Relaxed surfaces of MnGaAl2 (I4/mmm)

Miller indices refer to the conventional cell with roughly a = 3.8 Å, c = 8.0 Å. A slab's termination, or an adsorbate's site, needn't be the most stable one. Unless it was free, the lattice is the bulk crystal's, which may come from another functional.

A (112) slab (20 Al, 10 Ga and 10 Mn atoms), relaxed in r2SCAN:
40
Lattice="5.4383 0 0 0 9.6063 0 0 0 23.2459" pbc="T T F"
Ga 2.719 2.941 6.854
Ga 2.719 7.744 6.854
Al 1.339 0.613 7.052
Al 4.099 0.613 7.052
Al 1.339 5.416 7.052
Al 4.099 5.416 7.052
Mn 0 2.968 7.24
Mn 0 7.772 7.24
Al 1.384 3.885 9.339
Al 4.055 3.885 9.339
Al 1.384 8.688 9.339
Al 4.055 8.688 9.339
Ga 0 1.434 9.373
Mn 2.719 1.489 9.438
Ga 0 6.237 9.373
Mn 2.719 6.293 9.438
Mn 0 0 11.623
Ga 2.719 0 11.623
Al 1.352 2.402 11.623
Al 4.086 2.402 11.623
Mn 0 4.803 11.623
Ga 2.719 4.803 11.623
Al 1.352 7.205 11.623
Al 4.086 7.205 11.623
Mn 2.719 3.314 13.808
Mn 2.719 8.117 13.808
Al 1.384 0.918 13.907
Al 4.055 0.918 13.907
Ga 0 3.369 13.873
Al 1.384 5.721 13.907
Al 4.055 5.721 13.907
Ga 0 8.172 13.873
Mn 0 1.835 16.006
Mn 0 6.638 16.006
Al 1.339 4.19 16.194
Al 4.099 4.19 16.194
Al 1.339 8.993 16.194
Al 4.099 8.993 16.194
Ga 2.719 1.862 16.392
Ga 2.719 6.665 16.392

A (111) slab (40 Al, 20 Ga and 20 Mn atoms, net moment 0.8 μB), relaxed in r2SCAN:
80
Lattice="5.4383 0 0 0 16.7451 0 0 0 27.1388" pbc="T T F"
Ga 2.719 16.432 7.014
Mn 0 16.484 7.24
Al 1.347 5.868 7.776
Al 4.092 5.868 7.776
Al 1.349 14.261 7.797
Al 4.089 14.261 7.797
Ga 2.719 11.937 8.205
Ga 0 3.531 8.304
Mn 2.719 3.661 8.565
Mn 0 12.057 8.614
Al 1.39 1.323 8.91
Al 4.049 1.323 8.91
Al 1.335 9.807 8.961
Al 4.104 9.807 8.961
Ga 2.719 7.532 9.465
Mn 0 7.42 9.672
Ga 0 15.733 9.779
Mn 2.719 15.759 9.854
Al 1.357 5.115 10.351
Al 4.082 5.115 10.351
Al 1.382 13.461 10.401
Al 4.056 13.461 10.401
Ga 2.719 2.77 10.993
Ga 0 11.147 11.042
Mn 0 2.793 11.08
Mn 2.719 11.192 11.101
Al 1.354 0.509 11.613
Al 4.084 0.509 11.613
Al 1.378 8.88 11.573
Al 4.061 8.88 11.573
Ga 0 6.585 12.227
Mn 2.719 6.594 12.255
Ga 2.719 14.943 12.328
Mn 0 14.95 12.362
Al 1.361 4.282 12.926
Al 4.077 4.282 12.926
Al 1.349 12.649 12.98
Al 4.089 12.649 12.98
Ga 0 1.979 13.569
Mn 2.719 1.979 13.569
Mn 0 10.351 13.569
Ga 2.719 10.351 13.569
Al 1.349 8.053 14.159
Al 4.089 8.053 14.159
Al 1.361 16.42 14.213
Al 4.077 16.42 14.213
Mn 0 5.752 14.777
Ga 2.719 5.759 14.811
Ga 0 14.117 14.912
Mn 2.719 14.108 14.884
Al 1.354 3.448 15.526
Al 4.084 3.448 15.526
Al 1.378 11.822 15.566
Al 4.061 11.822 15.566
Mn 2.719 9.51 16.038
Mn 0 1.164 16.059
Ga 2.719 1.187 16.145
Ga 0 9.556 16.097
Al 1.382 7.242 16.737
Al 4.056 7.242 16.737
Al 1.357 15.587 16.788
Al 4.082 15.587 16.788
Mn 2.719 4.943 17.284
Ga 0 4.969 17.36
Mn 0 13.283 17.467
Ga 2.719 13.17 17.674
Al 1.39 2.634 18.229
Al 4.049 2.634 18.229
Al 1.335 10.896 18.178
Al 4.104 10.896 18.178
Mn 0 8.645 18.524
Mn 2.719 0.296 18.573
Ga 0 0.426 18.834
Ga 2.719 8.766 18.934
Al 1.349 6.441 19.342
Al 4.089 6.441 19.342
Al 1.347 14.834 19.363
Al 4.092 14.834 19.363
Mn 0 4.219 19.899
Ga 2.719 4.271 20.124

A (110) slab (16 Al, 8 Ga and 8 Mn atoms), relaxed in r2SCAN:
32
Lattice="5.4383 0 0 0 7.9187 0 0 0 25.1566" pbc="T T F"
Al 1.36 1.98 7.253
Al 4.079 1.98 7.253
Ga 0 4.044 8.386
Ga 2.719 7.834 8.386
Mn 0 0.091 8.619
Mn 2.719 3.868 8.619
Al 1.36 5.939 9.686
Al 4.079 5.939 9.686
Al 1.36 1.98 9.941
Al 4.079 1.98 9.941
Ga 2.719 3.973 11.22
Ga 0 7.905 11.22
Mn 2.719 0.006 11.293
Mn 0 3.953 11.293
Al 1.36 5.939 12.5
Al 4.079 5.939 12.5
Al 1.36 1.98 12.656
Al 4.079 1.98 12.656
Ga 2.719 0.014 13.936
Ga 0 3.946 13.936
Mn 2.719 3.965 13.863
Mn 0 7.913 13.864
Al 1.36 5.939 15.215
Al 4.079 5.939 15.215
Al 1.36 1.98 15.471
Al 4.079 1.98 15.471
Mn 0 4.05 16.538
Mn 2.719 7.828 16.538
Ga 0 0.085 16.771
Ga 2.719 3.875 16.771
Al 1.36 5.939 17.903
Al 4.079 5.939 17.903

A (101) slab (32 Al, 16 Ga and 16 Mn atoms), relaxed in r2SCAN:
64
Lattice="7.6909 0 0 0 8.803 0 0 0 28.1166" pbc="T T F"
Ga 1.921 0.824 7.232
Ga 0 5.226 7.232
Al 0.087 2.57 7.949
Al 1.834 6.972 7.949
Al 3.753 2.613 7.97
Al 5.86 7.014 7.97
Mn 5.807 4.285 8.9
Mn 3.806 8.687 8.9
Mn 1.896 4.321 9.004
Mn 0.026 8.722 9.004
Al 5.767 1.654 9.48
Al 3.846 6.055 9.48
Al 1.918 1.718 9.789
Al 0.004 6.12 9.789
Ga 3.873 3.5 10.568
Ga 7.667 3.478 10.605
Ga 1.946 7.879 10.605
Ga 5.74 7.901 10.568
Al 3.883 0.921 11.441
Al 5.73 5.322 11.441
Al 7.647 0.918 11.47
Al 1.966 5.32 11.47
Mn 1.926 2.716 12.34
Mn 5.761 2.717 12.324
Mn 3.852 7.119 12.324
Mn 7.687 7.118 12.339
Al 1.932 0.104 13.176
Al 5.756 0.085 13.192
Al 3.857 4.487 13.192
Al 7.681 4.505 13.176
Ga 3.842 1.879 14.06
Ga 7.687 1.885 14.057
Ga 1.926 6.286 14.057
Ga 5.771 6.28 14.06
Al 1.91 3.678 14.925
Al 5.778 3.66 14.941
Al 0.012 8.08 14.925
Al 3.835 8.061 14.941
Mn 1.915 1.047 15.793
Mn 5.771 1.047 15.777
Mn 0.007 5.448 15.793
Mn 3.842 5.449 15.777
Al 3.801 2.845 16.647
Al 5.812 7.247 16.647
Al 0.038 2.843 16.675
Al 1.884 7.244 16.675
Ga 0.027 0.264 17.549
Ga 3.821 0.286 17.512
Ga 1.894 4.665 17.549
Ga 5.792 4.687 17.512
Al 5.763 2.045 18.327
Al 3.85 6.447 18.327
Al 1.922 2.11 18.636
Al 0 6.511 18.636
Mn 3.871 3.844 19.112
Mn 5.742 8.246 19.112
Mn 7.651 3.88 19.216
Mn 1.962 8.281 19.216
Al 7.598 1.151 20.147
Al 2.015 5.552 20.147
Al 3.933 1.193 20.167
Al 5.68 5.595 20.167
Ga 5.767 2.939 20.884
Ga 3.846 7.341 20.884
